Relaxed point defects in Y3ScO6 (Ia-3)

Each is one defect in a periodic cell, named by the atoms that it adds and removes. Nearby atoms may have rearranged, and its site needn't be the most stable one. Unless it was free, the lattice is the bulk crystal's, which may come from another functional.

N in place of one O atom (NO47Sc8Y24, charge +1, atomic moments summing to 1.5 μB), loosely relaxed in r2SCAN:
80
Lattice="0 0 -10.4212 0 10.4212 0 10.4212 0 0" pbc="T T T"
Sc 5.219 0.006 -10.417
Y 7.811 2.23 -10.41
Sc 0.013 5.231 -10.4
Y 2.608 8.183 -10.415
O 3.783 1.33 -9.463
O 6.635 3.882 -9.467
O 1.42 6.546 -9.462
O 9.018 9.09 -9.483
O 9.472 1.407 -9.093
O 0.965 3.789 -9.086
O 6.177 6.622 -9.091
O 4.243 9.014 -9.088
O 6.536 0.956 -9.018
O 3.882 4.253 -9.01
O 9.093 6.175 -9.003
O 1.329 9.479 -8.994
Y 5.221 2.615 -8.208
Y 0.006 7.804 -8.199
Y 2.244 5.22 -7.821
Y 7.458 5.2 -7.816
Y 2.978 10.413 -7.812
Y 8.159 10.407 -7.845
Y 5.201 7.808 -7.458
Y 0.003 2.598 -7.438
O 4.292 1.407 -6.575
O 9.104 4.232 -6.621
O 3.875 6.176 -6.616
O 9.408 8.95 -6.572
O 6.536 9.445 -6.627
O 1.339 0.962 -6.521
O 6.171 3.788 -6.546
O 0.965 6.635 -6.54
O 8.986 1.294 -6.199
O 1.437 3.883 -6.181
O 6.62 6.53 -6.182
O 3.798 9.096 -6.171
Y 2.764 2.322 -5.294
Sc 10.319 10.293 -5.294
Y 7.813 2.959 -5.22
Sc 0.015 5.22 -5.216
Sc 5.229 5.225 -5.211
Y 2.612 7.463 -5.209
Y 7.781 8.145 -5.203
Sc 5.232 10.407 -5.213
O 9.011 6.522 -4.251
O 6.63 1.326 -4.242
O 3.831 3.911 -4.241
O 1.405 9.15 -4.245
N 0.869 1.484 -4.016
O 9.499 3.755 -3.877
O 4.255 6.639 -3.88
O 6.163 9.005 -3.879
O 3.861 0.991 -3.813
O 6.566 4.242 -3.799
O 1.339 6.192 -3.795
O 9.071 9.429 -3.813
Y 5.229 2.615 -2.961
Y 0.003 7.812 -2.965
Y 2.978 5.228 -2.6
Y 8.187 5.215 -2.612
Y 2.308 10.394 -2.575
Y 7.445 10.415 -2.603
Y 5.221 7.807 -2.235
Y 10.377 2.68 -2.146
O 9.091 0.967 -1.413
O 1.332 4.281 -1.394
O 6.551 6.167 -1.425
O 3.881 9.456 -1.422
O 6.173 1.414 -1.328
O 4.25 3.803 -1.332
O 9.463 6.628 -1.33
O 0.979 9.008 -1.332
O 1.431 1.348 -1.052
O 3.801 6.55 -0.958
O 6.621 9.091 -0.956
O 8.998 3.886 -0.947
Y 2.614 2.978 -0.004
Sc 5.214 5.215 -0.001
Y 7.814 7.445 -0.005
Sc 10.417 10.414 -0.006

N in place of one O atom (NO47Sc8Y24, charge +3), loosely relaxed in r2SCAN:
80
Lattice="0 0 -10.4212 0 10.4212 0 10.4212 0 0" pbc="T T T"
Sc 5.22 0.01 -10.413
Sc 0.019 5.214 -10.406
Y 2.655 8.153 -10.37
Sc 10.412 10.407 -10.398
O 3.789 1.349 -9.482
O 6.645 3.898 -9.472
O 1.426 6.534 -9.469
O 9.022 9.09 -9.516
O 9.464 1.405 -9.105
O 0.977 3.811 -9.104
O 6.168 6.643 -9.086
O 4.266 9.038 -9.063
O 6.521 0.983 -9.045
O 3.885 4.271 -9.005
O 9.094 6.152 -9.023
O 1.329 9.478 -8.948
Y 5.23 2.644 -8.222
Y 10.415 7.775 -8.237
Y 8.093 10.397 -7.934
Y 3.002 0.026 -7.847
Y 2.253 5.239 -7.827
Y 7.449 5.225 -7.826
Y 10.396 2.693 -7.499
Y 5.203 7.821 -7.456
O 1.365 1.083 -6.597
O 4.323 1.429 -6.565
O 9.09 4.282 -6.601
O 3.863 6.214 -6.604
O 9.351 8.931 -6.641
O 6.513 9.47 -6.613
O 6.161 3.823 -6.545
O 0.964 6.665 -6.536
O 8.961 1.321 -6.288
O 1.418 3.918 -6.173
O 6.642 6.568 -6.176
O 3.763 9.129 -6.128
Sc 10.348 10.4 -5.715
Y 2.805 2.367 -5.361
Y 7.792 2.966 -5.232
Sc 0.021 5.227 -5.233
Sc 5.242 5.243 -5.196
Y 2.636 7.449 -5.236
Y 7.799 8.119 -5.234
Sc 5.26 10.4 -5.243
O 3.834 3.951 -4.274
O 6.586 1.328 -4.243
O 9.025 6.581 -4.19
O 1.218 9.317 -4.246
O 9.533 3.716 -3.899
O 4.263 6.683 -3.889
O 6.29 9.013 -3.873
O 3.68 1.099 -3.78
O 6.567 4.248 -3.813
O 1.367 6.247 -3.782
O 9.374 9.621 -3.717
N 0.222 10.315 -3.664
Y 5.196 2.639 -2.969
Y 0.047 7.702 -2.836
Y 7.429 0.045 -2.553
Y 3.002 5.245 -2.598
Y 8.175 5.197 -2.613
Y 2.328 10.405 -2.437
Y 10.375 2.658 -2.158
Y 5.259 7.807 -2.24
O 9.088 0.975 -1.413
O 6.168 1.422 -1.351
O 1.331 4.274 -1.436
O 6.563 6.166 -1.425
O 3.922 9.442 -1.399
O 4.26 3.821 -1.337
O 9.454 6.59 -1.309
O 1.037 8.945 -1.27
O 1.433 1.368 -1.036
O 9.029 3.861 -0.975
O 3.827 6.557 -0.965
O 6.641 9.11 -0.953
Y 7.809 2.253 -0.003
Y 2.628 3.004 -0.015
Sc 5.221 5.226 -0.004
Y 7.802 7.439 -0.001

N in place of one O atom (NO47Sc8Y24, charge +2, atomic moments summing to 0.7 μB), loosely relaxed in r2SCAN:
80
Lattice="0 0 -10.4212 0 10.4212 0 10.4212 0 0" pbc="T T T"
Sc 5.203 0.015 -10.42
Y 7.773 2.238 -10.417
Y 2.65 3.008 -10.405
Sc 5.207 5.232 -10.406
Sc 0.012 5.282 -10.389
Y 7.8 7.484 -10.4
Y 2.608 8.187 -10.413
Sc 10.404 10.397 -10.39
O 3.791 1.351 -9.46
O 6.632 3.896 -9.455
O 1.41 6.56 -9.458
O 9.015 9.096 -9.473
O 9.456 1.431 -9.108
O 0.956 3.816 -9.097
O 6.177 6.632 -9.083
O 4.244 9.022 -9.098
O 6.518 0.967 -9.021
O 3.894 4.277 -9.005
O 9.096 6.184 -8.99
O 1.326 9.469 -8.996
Y 5.211 2.618 -8.199
Y 10.417 7.839 -8.201
Y 8.134 10.402 -7.858
Y 2.967 0.017 -7.826
Y 2.271 5.241 -7.844
Y 7.461 5.221 -7.805
Y 5.203 7.828 -7.464
Y 10.411 2.615 -7.447
O 1.333 0.984 -6.605
O 6.163 3.794 -6.552
O 3.877 6.197 -6.601
O 9.411 8.968 -6.564
O 6.525 9.453 -6.607
O 4.252 1.447 -6.547
O 9.096 4.259 -6.532
O 0.981 6.677 -6.546
O 8.937 1.294 -6.277
O 1.449 3.934 -6.207
O 6.613 6.536 -6.174
O 3.792 9.116 -6.182
Y 2.676 2.306 -5.286
Y 7.739 2.882 -5.287
Sc 0.102 5.334 -5.339
Sc 10.338 10.367 -5.332
Sc 5.207 5.24 -5.227
Y 2.638 7.515 -5.19
Y 7.788 8.147 -5.203
Sc 5.205 10.401 -5.217
O 6.573 1.302 -4.26
O 3.838 3.91 -4.264
O 9.025 6.42 -4.237
O 1.396 9.22 -4.247
N 0.376 1.842 -4.086
O 9.884 2.872 -4.097
O 4.262 6.647 -3.879
O 6.158 9.007 -3.879
O 3.758 1.036 -3.794
O 6.666 4.173 -3.788
O 1.345 6.201 -3.827
O 9.072 9.429 -3.821
Y 5.21 2.608 -2.966
Y 10.418 7.829 -2.972
Y 7.454 0.002 -2.608
Y 2.985 5.231 -2.608
Y 8.101 5.276 -2.531
Y 2.263 10.413 -2.543
Y 5.197 7.844 -2.231
Y 0.016 2.63 -1.929
O 9.09 0.942 -1.376
O 1.342 4.311 -1.379
O 6.534 6.207 -1.42
O 3.855 9.476 -1.434
O 6.162 1.414 -1.34
O 4.265 3.822 -1.335
O 9.437 6.669 -1.32
O 0.968 8.999 -1.331
O 8.947 3.922 -0.997
O 3.796 6.556 -0.959
O 6.612 9.108 -0.96
O 1.46 1.328 -0.947

N in place of one O atom (NO95Sc16Y48, charge -1), relaxed in r2SCAN:
160
Lattice="-10.4212 -10.4212 0 -10.4212 0 -10.4212 0 -10.4212 -10.4212" pbc="T T T"
O -11.826 -11.751 -19.899
O -14.669 -14.21 -19.506
O -16.963 -16.593 -19.422
Y -13.393 -15.629 -18.235
Y -12.648 -10.424 -18.232
Y -15.629 -13.022 -17.861
Y -10.417 -7.817 -17.868
O -9.077 -9.447 -17.105
O -16.56 -19.452 -16.976
O -14.665 -17.049 -16.963
O -16.962 -14.667 -17.047
O -11.42 -11.871 -16.991
O -14.307 -11.375 -17.045
O -19.427 -16.939 -16.607
O -14.215 -14.302 -16.593
O -11.858 -9.074 -16.626
Sc -15.634 -20.838 -15.635
Y -13.02 -17.868 -15.633
Sc -15.631 -15.636 -15.629
Y -18.235 -13.394 -15.63
Y -13.013 -12.657 -15.637
Sc -15.624 -10.421 -15.628
Sc -10.373 -10.35 -15.572
Y -7.84 -8.181 -15.623
Sc -10.42 -5.217 -15.623
O -14.194 -19.511 -14.673
O -17.031 -16.956 -14.67
O -11.831 -14.311 -14.676
O -8.995 -11.793 -14.662
O -14.21 -9.088 -14.665
O -11.376 -17.054 -14.301
O -16.591 -14.216 -14.3
O -14.678 -11.833 -14.301
N -9.46 -8.992 -14.313
O -11.41 -6.585 -14.291
O -14.29 -16.595 -14.218
O -19.506 -14.665 -14.212
O -9.087 -14.689 -14.217
O -11.768 -11.416 -14.199
O -6.497 -9.479 -14.223
Y -15.628 -18.245 -13.404
Y -10.418 -13.023 -13.396
Y -8.2 -10.393 -13.055
Y -17.869 -15.645 -13.03
Y -12.65 -15.632 -13.03
Y -13.384 -10.425 -13.026
Y -2.967 -10.421 -13.029
Y -12.658 -5.202 -13.019
Y -10.416 -18.239 -12.658
Y -15.628 -13.028 -12.661
Y -5.21 -13.017 -12.653
Y -10.406 -7.832 -12.679
O -11.745 -19.882 -11.843
O -9.084 -16.595 -11.84
O -14.295 -14.673 -11.842
O -11.381 -14.22 -11.75
O -19.87 -11.838 -11.757
O -16.96 -11.385 -11.842
O -6.525 -11.38 -11.823
O -11.766 -9.463 -11.818
O -14.67 -9.003 -11.751
O -4.24 -9.005 -11.755
O -6.168 -6.636 -11.755
O -9.084 -6.157 -11.823
O -11.378 -3.783 -11.752
O -9.468 -11.835 -11.748
O -11.834 -16.967 -11.386
O -17.042 -14.305 -11.385
O -6.631 -14.297 -11.381
O -14.212 -11.756 -11.382
O -3.784 -11.75 -11.381
O -11.854 -6.519 -11.364
O -9.015 -9.093 -11.326
Y -7.813 -17.866 -10.419
Sc -10.417 -15.631 -10.422
Sc -5.21 -15.626 -10.416
Y -13.023 -13.397 -10.421
Y -18.233 -12.662 -10.421
Y -7.818 -12.643 -10.429
Sc -15.625 -10.42 -10.424
Sc -10.417 -10.411 -10.429
Sc -5.21 -10.422 -10.425
Y -13.02 -8.178 -10.421
Y -2.598 -8.192 -10.421
Y -7.82 -7.449 -10.421
Sc -10.42 -5.216 -10.426
Sc -5.208 -5.218 -10.428
Y -13.02 -2.972 -10.42
Sc -10.414 -0.004 -10.418
O -9.006 -14.295 -9.465
O -11.843 -11.757 -9.45
O -17.042 -9.089 -9.468
O -6.619 -9.088 -9.453
O -14.219 -6.536 -9.455
O -3.787 -6.545 -9.461
O -8.996 -3.882 -9.459
O -9.459 -17.043 -9.096
O -14.668 -14.221 -9.092
O -16.582 -11.844 -9.097
O -6.17 -11.836 -9.083
O -11.388 -8.998 -9.079
O -0.95 -9.006 -9.1
O -9.457 -6.628 -9.083
O -11.749 -14.673 -9.005
O -9.086 -11.384 -8.997
O -14.296 -9.461 -9.006
O -3.874 -9.459 -9.005
O -6.536 -6.172 -9.005
O -11.753 -4.247 -9.001
O -9.082 -0.97 -9.012
Y -10.418 -13.022 -8.184
Y -15.629 -7.82 -8.183
Y -5.203 -7.819 -8.185
Y -10.422 -2.603 -8.182
Y -8.185 -15.626 -7.817
Y -17.859 -10.421 -7.818
Y -12.654 -10.422 -7.816
Y -7.443 -10.421 -7.815
Y -8.182 -5.21 -7.818
Y -2.97 -5.213 -7.814
Y -10.419 -7.816 -7.446
Y -5.206 -2.608 -7.447
O -14.291 -11.394 -6.635
O -9.085 -9.459 -6.627
O -11.748 -6.173 -6.631
O -1.329 -6.159 -6.621
O -6.533 -4.259 -6.629
O -9.455 -14.202 -6.541
O -11.374 -11.833 -6.539
O -6.169 -9.001 -6.541
O -4.245 -6.628 -6.539
O -9.454 -3.8 -6.545
O -6.628 -11.75 -6.168
O -11.832 -9.09 -6.169
O -8.998 -6.546 -6.174
O -3.788 -3.88 -6.17
O -6.624 -1.343 -6.177
Y -13.021 -12.654 -5.21
Sc -10.417 -10.419 -5.211
Y -7.811 -8.185 -5.211
Y -2.591 -7.447 -5.205
Sc -10.414 -5.21 -5.211
Sc -5.204 -5.212 -5.207
Y -7.813 -2.981 -5.209
O -8.999 -11.749 -4.25
O -6.626 -6.544 -4.247
O -1.413 -3.863 -4.244
O -9.453 -9.002 -3.879
O -6.166 -3.794 -3.875
O -4.235 -1.423 -3.876
O -11.743 -11.375 -3.795
O -6.54 -9.456 -3.792
O -3.884 -6.167 -3.788
Y -10.416 -13.023 -2.975
Y -5.205 -7.816 -2.973
Y -8.18 -10.421 -2.606
Y -7.442 -5.209 -2.605
O -3.885 -4.242 -1.408
O -6.168 -6.624 -1.329
O -8.996 -9.088 -0.964

N in place of one O atom (NO95Sc16Y48, atomic moments summing to 0.7 μB), relaxed in r2SCAN:
160
Lattice="-10.4212 -10.4212 0 -10.4212 0 -10.4212 0 -10.4212 -10.4212" pbc="T T T"
O -11.834 -11.75 -19.893
O -14.671 -14.213 -19.512
O -16.963 -16.592 -19.425
Y -13.394 -15.631 -18.236
Y -12.666 -10.426 -18.25
Y -15.634 -13.025 -17.87
Y -10.417 -7.818 -17.879
O -14.307 -11.38 -17.051
O -9.076 -9.453 -17.1
O -16.562 -19.444 -16.977
O -14.67 -17.051 -16.962
O -16.963 -14.67 -17.048
O -11.407 -11.858 -16.986
O -19.417 -16.964 -16.6
O -14.221 -14.305 -16.596
O -11.839 -9.097 -16.614
Sc -10.427 -10.443 -15.674
Y -7.774 -8.175 -15.674
Y -13.022 -17.866 -15.63
Sc -15.629 -15.631 -15.629
Sc -10.418 -15.623 -15.627
Y -18.233 -13.396 -15.629
Y -13.034 -12.665 -15.636
Sc -15.631 -10.422 -15.629
Sc -10.407 -5.221 -15.624
O -14.21 -19.513 -14.67
O -17.032 -16.961 -14.675
O -11.834 -14.3 -14.667
O -8.996 -11.719 -14.666
O -14.21 -9.091 -14.671
O -11.376 -17.046 -14.299
O -16.592 -14.218 -14.297
O -14.674 -11.836 -14.3
N -9.514 -8.966 -14.326
O -11.358 -6.644 -14.278
O -14.293 -16.593 -14.212
O -19.505 -14.673 -14.212
O -9.084 -14.656 -14.211
O -11.761 -11.404 -14.226
O -6.535 -9.464 -14.225
Y -15.627 -18.237 -13.396
Y -10.417 -13.012 -13.392
Y -17.867 -15.641 -13.026
Y -12.651 -15.63 -13.026
Y -13.381 -10.42 -13.03
Y -8.171 -10.391 -13.007
Y -2.971 -10.422 -13.026
Y -12.656 -5.209 -13.019
Y -10.418 -18.236 -12.659
Y -15.628 -13.028 -12.658
Y -5.212 -13.023 -12.658
Y -10.434 -7.793 -12.572
O -11.75 -19.879 -11.842
O -9.086 -16.591 -11.84
O -14.295 -14.672 -11.835
O -11.377 -14.207 -11.751
O -19.876 -11.839 -11.755
O -9.455 -11.822 -11.751
O -16.96 -11.386 -11.839
O -6.556 -11.363 -11.848
O -11.762 -9.466 -11.802
O -14.669 -9.007 -11.751
O -4.247 -9.004 -11.753
O -9.084 -6.147 -11.801
O -6.167 -6.63 -11.749
O -11.381 -3.788 -11.749
O -11.833 -16.961 -11.381
O -17.043 -14.306 -11.383
O -6.627 -14.292 -11.381
O -14.207 -11.755 -11.385
O -3.803 -11.749 -11.38
O -9.003 -9.084 -11.352
O -11.859 -6.52 -11.347
Y -7.812 -17.867 -10.424
Sc -15.624 -15.632 -10.419
Sc -10.417 -15.628 -10.424
Sc -5.21 -15.628 -10.421
Y -13.023 -13.397 -10.415
Y -18.232 -12.663 -10.424
Y -7.822 -12.653 -10.422
Sc -15.627 -10.426 -10.426
Sc -10.424 -10.424 -10.405
Sc -5.211 -10.412 -10.42
Y -13.037 -8.19 -10.406
Y -2.602 -8.182 -10.425
Y -7.806 -7.435 -10.406
Sc -10.418 -5.196 -10.403
Y -13.028 -2.97 -10.421
O -9.003 -14.296 -9.46
O -17.042 -9.091 -9.468
O -6.623 -9.085 -9.455
O -14.221 -6.539 -9.457
O -3.788 -6.543 -9.455
O -8.998 -3.878 -9.451
O -11.837 -11.756 -9.448
O -9.458 -17.044 -9.095
O -14.664 -14.22 -9.085
O -16.584 -11.847 -9.097
O -6.173 -11.834 -9.096
O -11.383 -9.003 -9.076
O -0.962 -9.005 -9.098
O -9.456 -6.622 -9.076
O -11.747 -14.675 -9.002
O -9.09 -11.387 -8.996
O -14.299 -9.467 -9
O -3.881 -9.458 -9.01
O -6.533 -6.165 -8.995
O -11.753 -4.24 -9
O -9.085 -0.966 -9.013
Y -10.421 -13.031 -8.176
Y -15.626 -7.816 -8.19
Y -5.204 -7.815 -8.178
Y -10.419 -2.604 -8.189
Y -8.184 -15.627 -7.819
Y -17.857 -10.429 -7.829
Y -12.654 -10.422 -7.805
Y -7.446 -10.418 -7.814
Y -8.181 -5.206 -7.804
Y -2.965 -5.215 -7.809
Y -10.418 -7.813 -7.439
Y -5.204 -2.609 -7.446
O -14.292 -11.393 -6.623
O -9.087 -9.458 -6.622
O -11.749 -6.167 -6.623
O -1.324 -6.173 -6.615
O -6.537 -4.247 -6.617
O -9.458 -14.22 -6.536
O -11.377 -11.839 -6.535
O -6.17 -9.003 -6.539
O -4.237 -6.633 -6.534
O -9.451 -3.783 -6.535
O -6.629 -11.752 -6.173
O -11.833 -9.09 -6.162
O -9.002 -6.537 -6.162
O -3.788 -3.884 -6.169
O -6.621 -1.335 -6.174
Y -13.018 -12.665 -5.207
Sc -15.622 -10.43 -5.212
Sc -10.416 -10.423 -5.205
Y -7.812 -8.183 -5.206
Y -2.587 -7.456 -5.201
Sc -5.202 -5.214 -5.207
Y -7.808 -2.964 -5.203
O -9 -11.753 -4.247
O -6.619 -6.54 -4.246
O -1.41 -3.891 -4.246
O -9.456 -9.005 -3.877
O -6.164 -3.793 -3.877
O -4.243 -1.422 -3.878
O -11.749 -11.387 -3.79
O -6.539 -9.457 -3.792
O -3.866 -6.175 -3.79
Y -10.416 -13.03 -2.973
Y -5.204 -7.817 -2.971
Y -8.18 -10.421 -2.604
Y -7.444 -5.207 -2.605
O -3.879 -4.244 -1.421
O -6.168 -6.622 -1.331
O -9.002 -9.088 -0.962
Sc -10.417 -10.421 -0.004

Pd in place of one Sc atom (O48PdSc7Y24, charge +3), loosely relaxed in r2SCAN:
80
Lattice="0 0 -10.4212 0 10.4212 0 10.4212 0 0" pbc="T T T"
Pd 10.23 0.199 -10.413
Y 2.598 2.988 -10.404
Y 2.925 7.963 -10.344
O 1.237 9.453 -9.558
O 3.783 1.329 -9.476
O 6.615 3.904 -9.456
O 9.003 9.235 -9.503
O 1.457 6.578 -9.419
O 9.408 1.494 -9.153
O 0.946 3.823 -9.095
O 6.14 6.644 -9.107
O 6.526 0.988 -9.02
O 3.866 4.26 -9.029
O 9.076 6.245 -9.001
O 4.262 9.01 -9.031
Y 5.201 2.64 -8.184
Y 10.392 7.759 -8.202
Y 3.06 0.046 -7.786
Y 8.141 0.035 -7.781
Y 2.247 5.208 -7.791
Y 7.442 5.228 -7.815
Y 0.015 2.631 -7.453
Y 5.223 7.797 -7.402
O 1.324 0.869 -6.699
O 9.094 4.245 -6.657
O 4.242 1.4 -6.561
O 6.173 3.8 -6.555
O 3.873 6.18 -6.618
O 0.949 6.648 -6.551
O 9.478 9.017 -6.577
O 6.543 9.471 -6.62
O 9.035 1.33 -6.177
O 1.405 3.85 -6.181
O 6.643 6.542 -6.164
O 3.78 9.101 -6.157
Sc 10.407 0.01 -5.198
Y 2.598 2.222 -5.22
Y 7.808 2.975 -5.228
Sc 5.209 5.197 -5.224
Sc 10.42 5.19 -5.24
Y 2.606 7.454 -5.187
Y 7.831 8.187 -5.233
Sc 5.224 10.407 -5.2
O 6.626 1.316 -4.264
O 3.795 3.845 -4.284
O 9.026 6.555 -4.255
O 1.465 9.056 -4.011
O 0.975 1.407 -3.874
O 9.447 3.803 -3.905
O 4.24 6.597 -3.9
O 6.187 9.005 -3.901
O 3.861 0.951 -3.768
O 6.542 4.249 -3.803
O 1.317 6.134 -3.815
O 9.115 9.448 -3.781
Y 5.219 2.608 -2.994
Y 10.379 7.718 -3.023
Y 2.976 5.156 -2.654
Y 2.301 0.045 -2.569
Y 8.166 5.212 -2.622
Y 7.429 10.4 -2.633
Y 10.402 2.664 -2.273
Y 5.233 7.784 -2.308
O 9.048 0.987 -1.376
O 1.32 4.244 -1.421
O 6.574 6.189 -1.422
O 3.842 9.366 -1.401
O 6.16 1.4 -1.349
O 4.237 3.745 -1.343
O 9.488 6.67 -1.324
O 8.998 3.907 -0.973
O 3.864 6.449 -1.029
O 6.601 9.097 -0.984
O 1.262 1.325 -0.903
O 0.984 9.069 -0.581
Sc 5.234 0.028 -0.014
Y 7.72 2.307 -0.031
Sc 0.005 5.203 -0.016
Sc 5.244 5.166 -0.024
Y 7.78 7.477 -0.023

Pd in place of one Sc atom (O48PdSc7Y24, charge -3), loosely relaxed in r2SCAN:
80
Lattice="0 0 -10.4212 0 10.4212 0 10.4212 0 0" pbc="T T T"
Y 2.621 8.148 -10.415
O 3.801 1.336 -9.458
O 6.586 3.881 -9.5
O 1.394 6.509 -9.473
Pd 0.249 0.366 -9.314
O 0.97 3.806 -9.09
O 6.122 6.563 -9.1
O 8.546 8.803 -9.056
O 4.332 9.02 -9.091
O 6.498 0.971 -9.045
O 9.14 1.781 -8.999
O 3.877 4.249 -9.005
O 9.079 6.059 -9.042
O 1.497 9.177 -8.812
Y 5.211 2.594 -8.21
Y 10.329 7.826 -8.181
Y 2.976 0.01 -7.833
Y 8.162 0.068 -7.823
Y 2.221 5.22 -7.85
Y 7.452 5.167 -7.846
Y 5.264 7.842 -7.472
Y 0.035 2.57 -7.449
O 3.896 6.177 -6.659
O 9.084 4.249 -6.617
O 0.934 6.612 -6.569
O 6.541 9.499 -6.599
O 1.392 0.948 -6.55
O 4.26 1.434 -6.546
O 6.179 3.779 -6.546
O 9.476 9.009 -6.464
O 1.438 3.886 -6.182
O 6.644 6.531 -6.192
O 3.822 9.075 -6.188
O 9.04 1.347 -6.104
Y 2.593 7.445 -5.263
Y 2.595 2.228 -5.198
Y 7.845 2.967 -5.189
Sc 5.211 5.21 -5.231
Sc 10.418 5.205 -5.241
Y 7.832 8.194 -5.224
Sc 0.015 10.415 -5.209
Sc 5.203 10.418 -5.231
O 1.401 9.07 -4.355
O 6.587 1.337 -4.294
O 3.793 3.895 -4.257
O 8.992 6.521 -4.292
O 0.951 1.397 -3.923
O 9.493 3.826 -3.902
O 1.341 6.141 -3.856
O 4.247 6.634 -3.907
O 6.144 8.984 -3.915
O 3.879 0.938 -3.83
O 6.539 4.243 -3.801
O 9.073 9.421 -3.756
Y 5.175 2.588 -2.988
Y 0.023 7.797 -3.002
Y 7.425 0.012 -2.639
Y 2.963 5.238 -2.601
Y 8.2 5.213 -2.618
Y 2.255 10.359 -2.611
Y 0.04 2.6 -2.265
Y 5.212 7.821 -2.25
O 8.86 1.302 -1.764
O 6.51 6.133 -1.461
O 1.279 8.692 -1.543
O 6.053 1.381 -1.365
O 4.244 3.806 -1.353
O 1.339 4.337 -1.403
O 9.424 6.669 -1.36
O 3.949 9.458 -1.412
O 1.694 1.503 -1.289
O 9.013 3.956 -0.977
O 3.82 6.527 -0.963
O 6.666 9.065 -1.007
Y 7.771 2.286 -0.117
Y 2.577 2.945 -0.011
Sc 5.187 5.189 -0.014
Sc 10.419 5.214 -0.008
Y 7.773 7.397 -0.001
Sc 5.219 10.412 -0.01

Pd in place of one Sc atom (O48PdSc7Y24, charge +2, atomic moments summing to 0.9 μB), loosely relaxed in r2SCAN:
80
Lattice="0 0 -10.4212 0 10.4212 0 10.4212 0 0" pbc="T T T"
Pd 0.014 0.005 -10.418
Sc 5.216 0.001 -10.418
Y 7.809 2.238 -10.416
Y 2.62 2.984 -10.395
Sc 5.22 5.212 -10.42
O 9.083 9.149 -9.555
O 3.813 1.337 -9.467
O 6.644 3.878 -9.458
O 1.428 6.567 -9.455
O 9.556 1.349 -9.142
O 0.959 3.813 -9.091
O 6.179 6.638 -9.097
O 4.211 9.009 -9.09
O 1.287 9.552 -9.069
O 6.571 0.969 -8.998
O 3.88 4.248 -9.005
O 9.097 6.217 -9.004
Y 5.227 2.617 -8.177
Y 0.013 7.808 -8.188
Y 2.983 0.032 -7.805
Y 2.248 5.223 -7.807
Y 7.46 5.225 -7.814
Y 8.192 10.412 -7.804
Y 5.208 7.82 -7.453
Y 0.034 2.618 -7.443
O 1.337 0.959 -6.608
O 9.103 4.248 -6.633
O 3.883 6.178 -6.623
O 9.467 9.005 -6.562
O 6.551 9.464 -6.635
O 4.25 1.421 -6.544
O 6.18 3.802 -6.542
O 0.968 6.642 -6.546
O 9.009 1.334 -6.216
O 1.42 3.88 -6.176
O 6.627 6.544 -6.173
O 3.791 9.102 -6.176
Sc 0.006 0.002 -5.205
Sc 5.214 0.004 -5.208
Y 2.619 2.25 -5.201
Y 7.82 2.971 -5.217
Sc 0.003 5.217 -5.212
Sc 5.216 5.212 -5.212
Y 2.612 7.457 -5.197
Y 7.814 8.18 -5.225
O 6.639 1.327 -4.246
O 3.803 3.883 -4.244
O 9.012 6.55 -4.241
O 1.423 9.098 -4.211
O 0.972 1.425 -3.854
O 9.466 3.789 -3.874
O 4.255 6.626 -3.88
O 6.185 9.01 -3.874
O 3.879 0.966 -3.782
O 6.547 4.253 -3.798
O 1.328 6.178 -3.788
O 9.094 9.465 -3.807
Y 5.228 2.611 -2.966
Y 10.41 7.811 -2.979
Y 2.239 0.007 -2.614
Y 2.972 5.209 -2.605
Y 8.181 5.2 -2.612
Y 7.451 10.406 -2.615
Y 10.413 2.618 -2.232
Y 5.201 7.812 -2.244
O 1.334 4.21 -1.417
O 6.552 6.184 -1.416
O 3.869 9.467 -1.416
O 9.149 0.873 -1.343
O 6.217 1.419 -1.329
O 4.25 3.791 -1.322
O 9.468 6.62 -1.335
O 0.878 9.076 -1.279
O 9.008 3.865 -0.961
O 3.793 6.549 -0.96
O 6.622 9.092 -0.957
O 1.354 1.283 -0.868
Sc 0.005 5.218 -0.002
Y 7.811 7.446 -0.018
Y 2.62 8.191 -0.012
